Relaxed structures: SnS on GaS

In the stack, the two sheets are strained by up to about 3% to share a cell.

The stack (Ga22S36Sn14), relaxed in r2SCAN+rVV10:
72
Lattice="9.5068 0 0 0.83 12.7512 0 0 0 25.0148" pbc="T T F"
S 2.037 0.38 7
S 8.158 1.541 6.987
S 4.781 2.706 6.985
S 1.397 3.867 7.009
S 7.522 5.025 6.996
S 4.143 6.185 6.988
S 0.757 7.346 7.003
S 6.884 8.505 6.993
S 3.506 9.655 6.997
S 9.628 10.821 6.998
S 6.245 11.982 6.999
Ga 0.004 0 8.08
Ga 6.128 1.167 8.075
Ga 2.757 2.31 8.073
Ga 8.863 3.466 8.071
Ga 5.49 4.636 8.071
Ga 2.12 5.806 8.078
Ga 8.229 6.957 8.078
Ga 4.858 8.107 8.078
Ga 1.478 9.277 8.082
Ga 7.595 10.438 8.078
Ga 4.22 11.58 8.08
Ga 0.006 0.001 10.526
Ga 6.129 1.17 10.518
Ga 2.758 2.307 10.51
Ga 8.858 3.458 10.501
Ga 5.486 4.632 10.508
Ga 2.121 5.811 10.516
Ga 8.232 6.968 10.52
Ga 4.859 8.109 10.522
Ga 1.483 9.279 10.527
Ga 7.597 10.438 10.524
Ga 4.221 11.578 10.523
S 2.042 0.384 11.604
S 8.156 1.547 11.616
S 4.773 2.712 11.605
S 1.388 3.865 11.56
S 7.521 5.015 11.572
S 4.15 6.177 11.606
S 0.759 7.346 11.608
S 6.883 8.506 11.617
S 3.51 9.654 11.618
S 9.632 10.824 11.61
S 6.251 11.99 11.603
Sn 0.495 0.065 15.059
Sn 6.061 1.88 15.066
Sn 2.096 3.711 15.098
Sn 7.636 5.548 15.099
Sn 3.683 7.357 15.068
Sn 9.24 9.164 15.061
Sn 5.278 10.991 15.066
S 2.9 1.178 15.462
S 8.452 3.017 15.453
S 4.503 4.833 15.456
S 0.545 6.644 15.472
S 6.084 8.473 15.47
S 2.125 10.293 15.455
S 7.685 12.108 15.46
S 0.118 0.278 17.599
S 5.671 2.101 17.603
S 1.717 3.918 17.635
S 7.268 5.744 17.64
S 3.308 7.56 17.609
S 8.859 9.382 17.599
S 4.901 11.203 17.604
Sn 3.28 0.973 18.001
Sn 8.83 2.797 17.999
Sn 4.872 4.621 18.001
Sn 0.915 6.439 18.012
Sn 6.467 8.262 18.011
Sn 2.511 10.079 18.002
Sn 8.064 11.901 18.002
